Relaxed structures from a DFT study of interstitial C at the Si core of the basal 90° Shockley partial in SiC (P63mc)

They can include metastable forms and reference structures, such as a clean host or a free molecule. Learned potentials proposed many of the starting structures, and made any amorphous part.

The defect in the dipole's cell (C449Si448, charge +1, net moment 1 μB), relaxed in r2SCAN:
897
Lattice="19.5527 -20.1928 -1.5565 17.7566 20.1928 1.5522 0 0 12.3107" pbc="T T T"
Si 8.978 -2.386 -0.184
C 8.894 -5.502 -0.064
C 17.563 -17.971 -0.016
Si 19.361 -17.345 -0.01
C 19.446 -15.452 -0.012
Si 15.932 -14.801 -0.013
Si 21.238 -14.824 -0.012
C 15.965 -12.911 -0.013
C 21.281 -12.921 -0.014
Si 14.202 -12.281 -0.017
Si 19.509 -12.289 -0.014
Si 24.852 -12.31 -0.021
C 14.204 -10.407 -0.016
C 19.522 -10.396 -0.012
C 24.868 -10.396 -0.016
Si 12.43 -9.791 -0.021
Si 17.744 -9.768 -0.013
Si 23.088 -9.752 -0.013
Si 28.436 -9.768 -0.022
C 12.415 -7.918 -0.022
C 17.726 -7.874 -0.01
C 23.087 -7.836 -0.008
C 28.449 -7.838 -0.02
Si 8.886 -7.35 -0.039
Si 14.175 -7.284 -0.013
Si 19.495 -7.24 -0.007
Si 24.871 -7.192 -0.01
Si 30.248 -7.232 -0.017
C 14.136 -5.407 -0.007
C 19.444 -5.349 -0.001
C 24.856 -5.268 -0.006
C 30.285 -5.326 -0.015
Si 10.649 -4.887 -0.019
Si 5.413 -4.809 -0.022
Si 15.88 -4.749 -0.001
Si 21.208 -4.703 0
Si 32.103 -4.714 -0.012
Si 26.653 -4.605 -0.017
C 10.657 -3.056 -0.007
C 5.495 -2.924 -0.018
C 15.78 -2.857 0.01
C 21.089 -2.808 0.008
C 32.196 -2.812 -0.01
C 26.652 -2.62 -0.027
Si 13.992 -2.255 0.009
Si 3.795 -2.237 0.011
Si 19.265 -2.195 0.011
Si 30.424 -2.16 -0.018
Si 24.691 -2.086 0.009
C 13.788 -0.368 0.035
C 19.038 -0.311 0.025
C 35.99 -0.307 0.004
C 24.265 -0.216 0.048
Si 17.23 0.311 0.027
Si 22.475 0.373 0.028
C 4.057 -0.345 0.073
Si 5.934 0.244 0.124
Si 11.992 0.227 0.076
Si 27.139 0.636 0.477
Si 9.407 0.204 1.204
C 8.076 -3.026 1.363
C 8.966 2.094 1.414
C 20.227 -17.98 1.532
Si 22.037 -17.362 1.536
C 22.115 -15.465 1.528
C 16.8 -15.437 1.525
Si 23.917 -14.851 1.521
Si 18.581 -14.81 1.526
C 13.32 -12.89 1.523
C 18.621 -12.914 1.526
C 23.952 -12.938 1.52
Si 16.855 -12.282 1.524
Si 22.177 -12.294 1.524
C 11.549 -10.408 1.519
C 16.861 -10.4 1.525
C 22.193 -10.392 1.525
C 27.541 -10.411 1.518
Si 9.774 -9.802 1.515
Si 15.086 -9.778 1.523
Si 20.411 -9.76 1.527
Si 25.763 -9.756 1.522
C 9.768 -7.94 1.507
C 15.067 -7.895 1.524
C 20.399 -7.858 1.531
C 25.768 -7.829 1.527
Si 11.533 -7.324 1.523
Si 16.829 -7.257 1.53
Si 22.175 -7.221 1.531
Si 27.556 -7.193 1.518
C 6.261 -5.453 1.514
C 11.514 -5.464 1.529
C 16.779 -5.371 1.536
C 22.133 -5.321 1.536
C 27.569 -5.266 1.516
Si 8.034 -4.875 1.456
Si 13.247 -4.788 1.532
Si 18.533 -4.725 1.54
Si 23.908 -4.666 1.531
Si 29.401 -4.677 1.526
C 2.893 -2.87 1.541
C 13.172 -2.898 1.547
C 23.802 -2.764 1.531
C 29.474 -2.776 1.53
Si 6.377 -2.356 1.527
Si 11.399 -2.311 1.529
Si 21.946 -2.167 1.545
Si 33.125 -2.185 1.537
Si 27.686 -2.126 1.521
C 33.32 -0.288 1.534
Si 35.143 0.332 1.54
Si 29.951 0.391 1.542
C 30.074 2.275 1.537
Si 5.179 2.797 1.544
Si 10.75 2.755 1.518
Si 31.852 2.888 1.537
C 5.245 4.697 1.535
C 10.685 4.657 1.532
C 16.065 4.711 1.548
C 21.387 4.761 1.548
C 31.911 4.77 1.537
C 26.644 4.897 1.546
Si 7.054 5.306 1.508
Si 12.467 5.312 1.542
Si 17.832 5.357 1.548
Si 23.131 5.428 1.546
Si 28.421 5.464 1.533
C 7.076 7.229 1.525
C 12.443 7.222 1.541
C 17.797 7.252 1.544
C 23.113 7.299 1.54
C 28.424 7.323 1.534
Si 10.654 7.848 1.537
Si 16.011 7.868 1.544
Si 21.335 7.898 1.542
Si 26.648 7.924 1.53
C 10.66 9.766 1.539
C 16.008 9.762 1.543
C 21.327 9.772 1.54
C 26.644 9.781 1.528
Si 14.232 10.395 1.542
Si 19.557 10.4 1.542
Si 24.867 10.39 1.534
C 14.257 12.303 1.545
C 19.574 12.289 1.543
C 24.869 12.255 1.532
Si 16.045 12.926 1.545
Si 21.35 12.903 1.54
C 16.102 14.821 1.549
C 21.394 14.783 1.542
Si 17.898 15.449 1.549
C 18.419 -2.831 1.551
Si 16.613 -2.217 1.553
C 11.157 -0.422 1.596
C 1.345 -0.317 1.551
C 16.393 -0.331 1.576
C 21.676 -0.284 1.567
C 28.22 -0.27 1.617
Si 3.152 0.303 1.568
Si 14.569 0.284 1.594
Si 19.878 0.333 1.562
Si 25.006 0.596 1.562
C 3.349 2.194 1.551
C 14.38 2.176 1.557
C 19.713 2.225 1.555
C 24.872 2.441 1.557
Si 16.148 2.821 1.555
Si 21.447 2.88 1.554
Si 26.613 3.077 1.555
C 18.007 17.346 1.557
Si 16.258 17.99 1.555
C 6.747 -0.521 1.76
C 8.279 -0.526 2.474
Si 8.812 -2.357 2.907
Si 8.886 -7.336 3.042
C 8.883 -5.477 3.019
Si 10.623 -4.831 3.05
Si 26.628 -4.634 3.04
C 26.576 -2.7 2.998
Si 27.373 0.57 2.98
Si 7.939 2.718 2.973
C 7.951 4.641 3.026
C 17.575 -17.966 3.065
Si 19.366 -17.341 3.069
C 19.449 -15.448 3.066
Si 15.95 -14.781 3.064
Si 21.239 -14.822 3.065
C 15.976 -12.898 3.064
C 21.281 -12.919 3.063
Si 14.208 -12.276 3.062
Si 19.51 -12.287 3.065
Si 24.854 -12.312 3.057
C 14.207 -10.405 3.062
C 19.522 -10.395 3.066
C 24.868 -10.398 3.061
Si 12.433 -9.794 3.059
Si 17.743 -9.767 3.066
Si 23.086 -9.756 3.065
Si 28.435 -9.766 3.058
C 12.421 -7.927 3.057
C 17.725 -7.874 3.069
C 23.082 -7.842 3.069
C 28.448 -7.834 3.061
Si 14.177 -7.285 3.063
Si 19.495 -7.24 3.071
Si 24.863 -7.2 3.067
Si 30.243 -7.218 3.071
C 14.139 -5.408 3.067
C 19.446 -5.349 3.077
C 24.838 -5.284 3.068
C 30.273 -5.297 3.08
Si 5.413 -4.815 3.064
Si 15.879 -4.748 3.076
Si 21.211 -4.703 3.079
Si 32.095 -4.702 3.072
C 5.5 -2.938 3.073
C 10.579 -2.937 3.059
C 15.775 -2.855 3.088
C 21.099 -2.807 3.09
C 32.179 -2.797 3.082
Si 3.789 -2.246 3.081
Si 13.982 -2.249 3.092
Si 19.273 -2.197 3.091
Si 24.672 -2.112 3.054
Si 30.403 -2.117 3.088
C 13.699 -0.368 3.148
C 3.972 -0.348 3.111
C 19.061 -0.312 3.105
C 36.008 -0.305 3.075
C 24.32 -0.226 3.094
C 30.701 -0.225 3.118
Si 5.766 0.241 3.148
Si 0.507 0.321 3.093
Si 17.25 0.312 3.105
Si 22.509 0.37 3.096
Si 32.522 0.364 3.094
C 6.065 2.132 3.068
C 11.66 2.118 3.09
C 17.067 2.204 3.093
C 22.333 2.259 3.097
C 32.7 2.252 3.074
C 27.494 2.387 3.068
Si 13.45 2.78 3.095
Si 18.817 2.846 3.093
Si 34.482 2.867 3.076
Si 24.035 2.967 3.112
Si 29.279 2.971 3.07
C 13.375 4.678 3.084
C 18.736 4.732 3.087
C 24.014 4.828 3.097
C 29.285 4.829 3.069
Si 9.756 5.276 3.066
Si 15.153 5.333 3.086
Si 20.491 5.382 3.087
Si 31.063 5.428 3.076
Si 25.761 5.482 3.083
C 9.757 7.204 3.074
C 15.121 7.236 3.083
C 20.46 7.268 3.082
C 25.761 7.335 3.075
Si 7.977 7.859 3.067
Si 13.333 7.854 3.082
Si 18.679 7.881 3.082
Si 23.985 7.921 3.079
Si 29.309 7.925 3.072
C 13.335 9.76 3.082
C 18.673 9.767 3.081
C 23.981 9.782 3.075
Si 11.557 10.407 3.081
Si 16.899 10.398 3.082
Si 22.209 10.399 3.078
C 11.578 12.328 3.085
C 16.923 12.295 3.083
C 22.219 12.276 3.078
Si 13.375 12.94 3.084
Si 18.703 12.919 3.083
Si 23.993 12.874 3.071
C 13.423 14.841 3.089
C 18.759 14.808 3.086
Si 20.544 15.429 3.084
Si 15.232 15.461 3.089
C 15.334 17.362 3.095
Si 18.917 17.979 3.095
Si 11.82 0.218 3.192
Si 8.34 0.213 4.295
C 8.061 -3.005 4.497
C 26.84 -0.251 4.509
C 8.794 2.081 4.504
C 20.224 -17.979 4.61
Si 22.033 -17.359 4.612
C 22.114 -15.463 4.604
C 16.803 -15.435 4.604
Si 18.583 -14.809 4.607
Si 23.916 -14.849 4.597
C 13.323 -12.884 4.601
C 18.622 -12.913 4.605
C 23.952 -12.937 4.596
Si 16.856 -12.282 4.605
Si 22.177 -12.295 4.602
C 11.55 -10.41 4.598
C 16.861 -10.399 4.606
C 22.192 -10.393 4.604
C 27.54 -10.411 4.595
Si 9.775 -9.803 4.592
Si 15.085 -9.777 4.603
Si 20.411 -9.761 4.606
Si 25.762 -9.756 4.6
C 9.769 -7.942 4.581
C 15.066 -7.893 4.604
C 20.399 -7.858 4.609
C 25.766 -7.829 4.604
Si 11.532 -7.322 4.587
Si 16.828 -7.258 4.608
Si 22.176 -7.221 4.61
Si 27.551 -7.187 4.599
C 6.261 -5.459 4.596
C 11.512 -5.458 4.583
C 16.779 -5.372 4.614
C 22.136 -5.319 4.615
C 27.545 -5.25 4.596
Si 8.025 -4.865 4.555
Si 13.253 -4.799 4.606
Si 18.533 -4.727 4.617
Si 23.914 -4.664 4.614
Si 29.351 -4.618 4.605
C 2.896 -2.864 4.622
C 13.186 -2.92 4.619
C 18.42 -2.834 4.626
C 23.828 -2.75 4.624
C 29.348 -2.63 4.608
Si 11.419 -2.365 4.629
Si 6.38 -2.297 4.609
Si 16.615 -2.218 4.627
Si 21.964 -2.17 4.63
Si 33.147 -2.182 4.609
Si 27.391 -2.094 4.574
C 1.357 -0.316 4.644
C 16.406 -0.333 4.637
C 33.385 -0.289 4.607
Si 14.594 0.285 4.648
Si 19.902 0.333 4.645
Si 35.173 0.334 4.614
C 3.363 2.189 4.636
C 14.395 2.178 4.629
C 19.716 2.223 4.634
C 24.945 2.307 4.625
C 30.147 2.4 4.609
Si 10.68 2.682 4.601
Si 5.199 2.782 4.629
Si 16.156 2.824 4.629
Si 21.451 2.873 4.636
Si 31.901 2.94 4.612
Si 26.646 3.013 4.612
C 10.652 4.617 4.612
C 5.252 4.688 4.615
C 16.068 4.713 4.624
C 21.386 4.757 4.627
C 31.939 4.809 4.615
C 26.65 4.859 4.605
Si 7.061 5.293 4.588
Si 12.449 5.292 4.619
Si 17.834 5.359 4.625
Si 23.127 5.432 4.628
Si 28.42 5.461 4.611
C 7.078 7.221 4.603
C 12.435 7.211 4.618
C 17.797 7.252 4.622
C 23.109 7.302 4.619
C 28.422 7.323 4.61
Si 10.651 7.848 4.614
Si 16.012 7.868 4.621
Si 21.333 7.899 4.62
Si 26.648 7.93 4.612
C 10.659 9.766 4.616
C 16.009 9.762 4.62
C 21.327 9.774 4.618
C 26.644 9.784 4.608
Si 14.233 10.397 4.619
Si 19.556 10.4 4.62
Si 24.868 10.395 4.612
C 14.259 12.303 4.621
C 19.574 12.289 4.621
C 24.87 12.261 4.609
Si 16.047 12.926 4.622
Si 21.349 12.902 4.619
C 16.105 14.82 4.624
C 21.393 14.782 4.621
Si 17.9 15.45 4.626
C 18.012 17.348 4.633
Si 16.265 17.991 4.631
C 6.595 -0.401 4.689
C 21.731 -0.286 4.653
Si 3.179 0.299 4.669
Si 25.099 0.416 4.66
Si 30.002 0.548 4.699
C 11.027 -0.535 4.839
C 9.485 -0.555 5.515
Si 27.893 0.585 5.763
Si 8.978 -2.386 5.972
C 17.57 -17.97 6.149
C 19.448 -15.451 6.147
Si 15.934 -14.799 6.141
Si 21.239 -14.824 6.145
C 15.967 -12.91 6.142
C 21.281 -12.921 6.143
Si 14.204 -12.278 6.142
Si 19.51 -12.289 6.144
Si 24.852 -12.311 6.135
C 14.205 -10.405 6.142
C 19.522 -10.396 6.145
C 24.867 -10.397 6.14
Si 12.43 -9.791 6.137
Si 17.744 -9.768 6.145
Si 23.086 -9.755 6.143
Si 28.436 -9.766 6.134
C 12.415 -7.918 6.134
C 17.725 -7.874 6.147
C 23.082 -7.842 6.148
C 28.448 -7.834 6.136
Si 8.886 -7.35 6.117
Si 14.175 -7.284 6.143
Si 19.495 -7.241 6.149
Si 24.863 -7.2 6.146
Si 30.244 -7.218 6.131
C 8.894 -5.502 6.091
C 14.136 -5.407 6.149
C 30.275 -5.298 6.126
Si 10.649 -4.886 6.137
Si 5.413 -4.809 6.134
Si 32.102 -4.707 6.138
Si 26.631 -4.631 6.149
C 10.656 -3.056 6.149
C 5.494 -2.924 6.137
C 32.197 -2.809 6.136
Si 30.431 -2.119 6.136
C 11.687 2.119 6.145
C 27.527 2.383 6.102
Si 7.95 2.722 6.092
Si 29.281 3.006 6.142
C 7.955 4.644 6.126
Si 9.756 5.279 6.145
Si 25.771 5.464 6.147
C 25.764 7.323 6.148
Si 7.977 7.86 6.144
Si 19.365 -17.344 6.151
C 19.445 -5.35 6.155
C 24.84 -5.284 6.152
Si 15.88 -4.75 6.154
Si 21.209 -4.705 6.156
C 15.779 -2.859 6.165
C 21.096 -2.81 6.164
C 26.581 -2.698 6.158
Si 13.992 -2.256 6.165
Si 3.794 -2.237 6.167
Si 19.27 -2.199 6.166
Si 24.693 -2.116 6.19
C 13.786 -0.368 6.19
C 4.055 -0.344 6.228
C 19.053 -0.314 6.175
C 36.004 -0.305 6.161
C 30.838 -0.25 6.154
Si 11.991 0.227 6.231
Si 0.498 0.322 6.173
Si 17.237 0.311 6.179
Si 22.559 0.368 6.203
Si 32.586 0.357 6.154
C 6.096 2.141 6.185
C 17.063 2.203 6.171
C 22.349 2.253 6.17
C 32.711 2.251 6.152
Si 13.462 2.792 6.158
Si 18.815 2.845 6.171
Si 24.061 2.937 6.162
Si 34.488 2.869 6.159
C 13.379 4.685 6.159
C 18.734 4.731 6.164
C 24.023 4.808 6.153
C 29.296 4.853 6.152
Si 15.156 5.337 6.16
Si 20.49 5.38 6.163
Si 31.069 5.437 6.152
C 9.757 7.207 6.151
C 15.123 7.237 6.159
C 20.459 7.267 6.159
Si 13.333 7.854 6.156
Si 18.679 7.881 6.16
Si 23.989 7.918 6.154
Si 29.31 7.922 6.152
C 13.336 9.759 6.156
C 18.673 9.767 6.159
C 23.983 9.78 6.152
Si 11.558 10.406 6.155
Si 16.9 10.397 6.159
Si 22.21 10.398 6.156
C 11.581 12.324 6.157
C 16.924 12.295 6.16
C 22.219 12.275 6.156
Si 13.377 12.939 6.158
Si 18.704 12.919 6.16
Si 23.994 12.871 6.151
C 13.429 14.839 6.16
C 18.76 14.809 6.163
Si 20.545 15.432 6.163
Si 15.237 15.459 6.163
C 15.348 17.357 6.168
Si 18.919 17.98 6.175
C 24.416 -0.229 6.253
Si 5.933 0.244 6.279
C 28.214 -0.249 7.374
Si 9.406 0.204 7.359
C 8.075 -3.026 7.519
Si 8.033 -4.875 7.612
Si 27.692 -2.092 7.603
Si 29.968 0.38 7.647
C 8.965 2.094 7.569
C 20.227 -17.982 7.692
Si 22.037 -17.363 7.694
C 22.115 -15.466 7.685
C 16.79 -15.444 7.681
Si 23.917 -14.851 7.677
Si 18.574 -14.814 7.683
C 13.318 -12.9 7.678
C 18.617 -12.917 7.682
C 23.952 -12.938 7.676
Si 16.851 -12.289 7.682
Si 22.177 -12.295 7.681
C 11.55 -10.414 7.676
C 16.859 -10.404 7.683
C 22.193 -10.392 7.683
C 27.541 -10.411 7.673
Si 9.774 -9.805 7.671
Si 15.085 -9.779 7.681
Si 20.411 -9.761 7.684
Si 25.763 -9.755 7.678
C 9.768 -7.942 7.662
C 15.067 -7.896 7.681
C 20.398 -7.859 7.688
C 25.768 -7.829 7.683
Si 11.533 -7.325 7.679
Si 16.828 -7.258 7.686
Si 22.175 -7.222 7.688
Si 27.556 -7.192 7.679
C 6.261 -5.453 7.67
C 11.514 -5.465 7.685
C 16.779 -5.372 7.692
C 22.132 -5.324 7.694
C 27.568 -5.265 7.676
Si 13.246 -4.788 7.687
Si 18.533 -4.726 7.695
Si 23.906 -4.669 7.694
Si 29.401 -4.673 7.679
C 2.894 -2.87 7.697
C 13.172 -2.898 7.702
C 18.419 -2.832 7.704
C 23.802 -2.769 7.707
C 29.477 -2.775 7.675
Si 6.376 -2.356 7.682
Si 11.399 -2.311 7.684
Si 16.613 -2.218 7.707
Si 21.951 -2.172 7.706
Si 33.142 -2.187 7.684
C 1.345 -0.317 7.71
C 16.393 -0.332 7.726
C 21.697 -0.289 7.713
C 33.373 -0.292 7.708
Si 3.153 0.303 7.725
Si 14.569 0.283 7.746
Si 19.891 0.332 7.709
Si 35.169 0.331 7.708
C 3.349 2.195 7.708
C 14.379 2.176 7.711
C 19.718 2.223 7.706
C 30.079 2.279 7.669
C 24.915 2.376 7.708
Si 5.179 2.797 7.701
Si 10.75 2.755 7.673
Si 16.148 2.821 7.708
Si 21.456 2.874 7.707
Si 31.854 2.888 7.685
Si 26.653 3.003 7.654
C 5.245 4.698 7.691
C 10.685 4.657 7.687
C 16.064 4.711 7.702
C 21.388 4.757 7.7
C 31.915 4.773 7.689
C 26.658 4.852 7.672
Si 7.054 5.306 7.664
Si 12.466 5.312 7.697
Si 17.831 5.357 7.702
Si 23.135 5.419 7.694
Si 28.421 5.46 7.69
C 7.076 7.229 7.68
C 12.443 7.222 7.696
C 17.796 7.251 7.699
C 23.114 7.293 7.691
C 28.423 7.321 7.691
Si 10.653 7.848 7.691
Si 16.011 7.868 7.699
Si 21.337 7.896 7.696
Si 26.649 7.921 7.689
C 10.659 9.766 7.693
C 16.009 9.762 7.698
C 21.329 9.771 7.695
C 26.644 9.779 7.685
Si 14.232 10.395 7.696
Si 19.558 10.399 7.697
Si 24.868 10.39 7.69
C 14.258 12.302 7.697
C 19.575 12.289 7.698
C 24.869 12.255 7.687
Si 16.047 12.925 7.699
Si 21.35 12.902 7.696
C 16.105 14.819 7.701
C 21.394 14.783 7.698
Si 17.9 15.448 7.703
C 18.013 17.345 7.711
Si 16.266 17.99 7.708
C 11.156 -0.422 7.751
C 6.746 -0.521 7.915
Si 25.119 0.527 7.858
C 8.279 -0.527 8.629
Si 27.323 0.519 8.773
Si 8.812 -2.356 9.062
Si 7.939 2.718 9.128
C 17.558 -17.973 9.221
Si 19.356 -17.345 9.225
C 19.443 -15.452 9.222
Si 15.925 -14.806 9.219
Si 21.235 -14.824 9.221
C 15.964 -12.916 9.22
C 21.279 -12.921 9.22
Si 14.201 -12.286 9.217
Si 19.507 -12.29 9.221
Si 24.854 -12.312 9.212
C 14.205 -10.412 9.218
C 19.521 -10.397 9.223
C 24.869 -10.398 9.217
Si 12.433 -9.797 9.214
Si 17.743 -9.77 9.222
Si 23.088 -9.754 9.221
Si 28.436 -9.768 9.213
C 12.421 -7.929 9.212
C 17.725 -7.876 9.225
C 23.086 -7.838 9.225
C 28.45 -7.838 9.216
Si 8.886 -7.338 9.197
Si 14.177 -7.285 9.218
Si 19.495 -7.241 9.227
Si 24.869 -7.193 9.223
Si 30.249 -7.231 9.217
C 8.883 -5.478 9.174
C 14.138 -5.408 9.222
C 19.444 -5.349 9.233
C 24.85 -5.272 9.227
C 30.287 -5.326 9.219
Si 5.413 -4.815 9.219
Si 10.622 -4.831 9.205
Si 15.879 -4.748 9.231
Si 21.209 -4.704 9.235
Si 32.105 -4.716 9.22
Si 26.644 -4.604 9.199
C 5.5 -2.938 9.229
C 10.579 -2.937 9.214
C 15.775 -2.854 9.242
C 21.094 -2.808 9.244
C 32.203 -2.813 9.222
C 26.624 -2.631 9.163
Si 3.789 -2.247 9.237
Si 13.982 -2.249 9.246
Si 19.269 -2.196 9.244
Si 30.432 -2.16 9.217
Si 24.679 -2.1 9.237
C 19.053 -0.312 9.248
C 30.686 -0.265 9.227
C 36.012 -0.308 9.246
Si 32.504 0.347 9.233
C 6.066 2.131 9.224
C 11.66 2.118 9.245
C 17.066 2.204 9.245
C 32.672 2.236 9.232
C 22.334 2.256 9.248
C 27.49 2.349 9.171
Si 13.45 2.78 9.249
Si 18.816 2.846 9.244
Si 29.24 2.937 9.206
Si 34.463 2.859 9.235
Si 24.044 2.958 9.244
C 7.951 4.641 9.182
C 13.374 4.678 9.239
C 18.736 4.732 9.24
C 24.017 4.818 9.237
C 29.283 4.807 9.221
Si 9.756 5.276 9.221
Si 15.153 5.333 9.241
Si 20.491 5.381 9.238
Si 25.778 5.44 9.226
Si 31.052 5.414 9.227
C 9.757 7.204 9.229
C 15.121 7.236 9.238
C 20.46 7.268 9.235
C 25.768 7.307 9.227
Si 7.977 7.859 9.222
Si 13.333 7.854 9.237
Si 18.68 7.881 9.237
Si 23.991 7.91 9.23
Si 29.308 7.916 9.23
C 13.335 9.76 9.236
C 18.673 9.766 9.236
C 23.985 9.774 9.229
Si 11.558 10.407 9.231
Si 16.9 10.397 9.237
Si 22.212 10.395 9.233
C 11.579 12.327 9.229
C 16.923 12.295 9.238
C 22.22 12.274 9.234
Si 13.376 12.938 9.234
Si 18.703 12.918 9.238
Si 23.993 12.872 9.226
C 13.427 14.837 9.235
C 18.759 14.807 9.241
Si 20.544 15.429 9.239
Si 15.236 15.458 9.24
C 15.346 17.357 9.244
C 13.7 -0.368 9.302
C 3.972 -0.349 9.268
C 24.253 -0.245 9.295
Si 5.766 0.241 9.304
Si 11.82 0.218 9.347
Si 0.509 0.319 9.256
Si 17.246 0.312 9.253
Si 22.482 0.362 9.265
Si 18.918 17.979 9.251
C 27.976 -0.235 10.383
Si 8.341 0.213 10.451
C 27.541 -10.413 10.75
Si 9.774 -9.806 10.745
C 9.769 -7.944 10.735
Si 11.532 -7.322 10.742
C 11.512 -5.459 10.738
C 27.562 -5.246 10.748
Si 8.025 -4.866 10.71
C 8.061 -3.006 10.652
Si 27.639 -2.11 10.679
Si 29.803 0.4 10.728
C 8.794 2.081 10.66
Si 7.061 5.292 10.743
C 20.22 -17.981 10.763
Si 22.032 -17.36 10.766
C 22.113 -15.465 10.758
C 16.789 -15.445 10.758
Si 18.573 -14.815 10.76
Si 23.915 -14.85 10.752
C 13.317 -12.901 10.756
C 18.617 -12.918 10.76
C 23.951 -12.938 10.751
Si 16.85 -12.289 10.758
Si 22.177 -12.294 10.757
C 11.549 -10.415 10.751
C 16.859 -10.404 10.759
C 22.194 -10.391 10.76
Si 15.084 -9.779 10.757
Si 20.412 -9.76 10.761
Si 25.764 -9.755 10.756
C 15.066 -7.895 10.758
C 20.401 -7.857 10.765
C 25.769 -7.827 10.76
Si 16.828 -7.258 10.763
Si 22.178 -7.218 10.765
Si 27.554 -7.186 10.753
C 6.261 -5.46 10.751
C 16.778 -5.372 10.769
C 22.139 -5.317 10.771
Si 13.253 -4.799 10.761
Si 18.532 -4.726 10.772
Si 23.917 -4.659 10.771
Si 29.395 -4.674 10.756
C 2.895 -2.864 10.778
C 13.186 -2.919 10.774
C 18.417 -2.832 10.781
C 23.824 -2.755 10.783
C 29.457 -2.765 10.752
Si 11.419 -2.365 10.784
Si 6.38 -2.297 10.765
Si 16.614 -2.217 10.782
Si 21.951 -2.165 10.784
Si 33.139 -2.191 10.764
C 6.595 -0.402 10.845
C 1.359 -0.318 10.804
C 16.405 -0.331 10.79
C 21.665 -0.286 10.801
C 33.342 -0.297 10.767
Si 3.18 0.298 10.827
Si 14.594 0.286 10.803
Si 19.871 0.333 10.794
Si 35.149 0.329 10.774
Si 25.012 0.476 10.813
C 3.364 2.188 10.792
C 14.395 2.178 10.784
C 19.708 2.225 10.786
C 24.9 2.345 10.785
C 30.03 2.278 10.763
Si 10.681 2.682 10.757
Si 5.199 2.782 10.784
Si 16.156 2.824 10.783
Si 21.443 2.878 10.782
Si 26.646 2.936 10.754
Si 31.823 2.879 10.767
C 10.653 4.617 10.767
C 5.252 4.687 10.771
C 16.069 4.713 10.779
C 21.384 4.761 10.777
C 26.657 4.809 10.763
C 31.902 4.764 10.768
Si 12.45 5.292 10.774
Si 17.834 5.358 10.779
Si 23.127 5.434 10.77
Si 28.417 5.432 10.764
C 7.079 7.221 10.758
C 12.435 7.211 10.773
C 17.798 7.252 10.776
C 23.11 7.302 10.769
C 28.422 7.303 10.767
Si 10.652 7.848 10.769
Si 16.012 7.868 10.776
Si 21.334 7.899 10.773
Si 26.651 7.917 10.762
C 10.66 9.766 10.77
C 16.009 9.762 10.775
C 21.327 9.773 10.772
C 26.645 9.775 10.761
Si 14.233 10.396 10.774
Si 19.556 10.4 10.775
Si 24.87 10.389 10.766
C 14.258 12.302 10.774
C 19.574 12.288 10.776
C 24.87 12.258 10.764
Si 16.046 12.925 10.777
Si 21.349 12.901 10.774
C 16.104 14.82 10.779
C 21.393 14.781 10.776
Si 17.9 15.449 10.781
C 18.013 17.346 10.789
Si 16.265 17.989 10.788
C 11.028 -0.535 10.995
C 26.751 0.008 11.153
C 9.485 -0.555 11.67
Si 7.951 2.722 12.247
C 30.663 -0.264 12.273
Si 0.49 0.321 12.328
Si 32.489 0.348 12.29
C 6.097 2.141 12.34
C 11.687 2.119 12.301
C 17.061 2.204 12.327
C 32.67 2.236 12.302
C 22.325 2.263 12.323
Si 13.463 2.792 12.314
Si 18.813 2.846 12.325
Si 29.24 2.942 12.32
Si 34.461 2.858 12.308
Si 24.025 2.978 12.31
C 7.955 4.644 12.281
C 13.38 4.685 12.314
C 18.735 4.733 12.32
C 24.012 4.833 12.307
C 29.28 4.809 12.31
Si 9.757 5.279 12.301
Si 15.157 5.336 12.316
Si 20.491 5.382 12.317
Si 31.051 5.414 12.308
Si 25.771 5.456 12.294
C 9.758 7.207 12.307
C 15.124 7.237 12.315
C 20.46 7.269 12.314
C 25.766 7.318 12.299
Si 7.977 7.859 12.3
Si 13.334 7.853 12.311
Si 18.679 7.881 12.315
Si 23.989 7.914 12.307
Si 29.308 7.916 12.303
C 13.337 9.758 12.312
C 18.672 9.767 12.314
C 23.984 9.777 12.306
Si 11.56 10.402 12.311
Si 16.899 10.397 12.315
Si 22.21 10.396 12.311
C 11.583 12.317 12.312
C 16.922 12.296 12.316
C 22.22 12.274 12.311
Si 13.377 12.935 12.315
Si 18.703 12.919 12.316
Si 23.994 12.869 12.305
C 13.43 14.836 12.317
C 18.759 14.809 12.319
Si 20.544 15.432 12.318
Si 15.236 15.458 12.319
C 15.344 17.357 12.324
Si 18.918 17.979 12.332
C 27.472 2.401 12.37
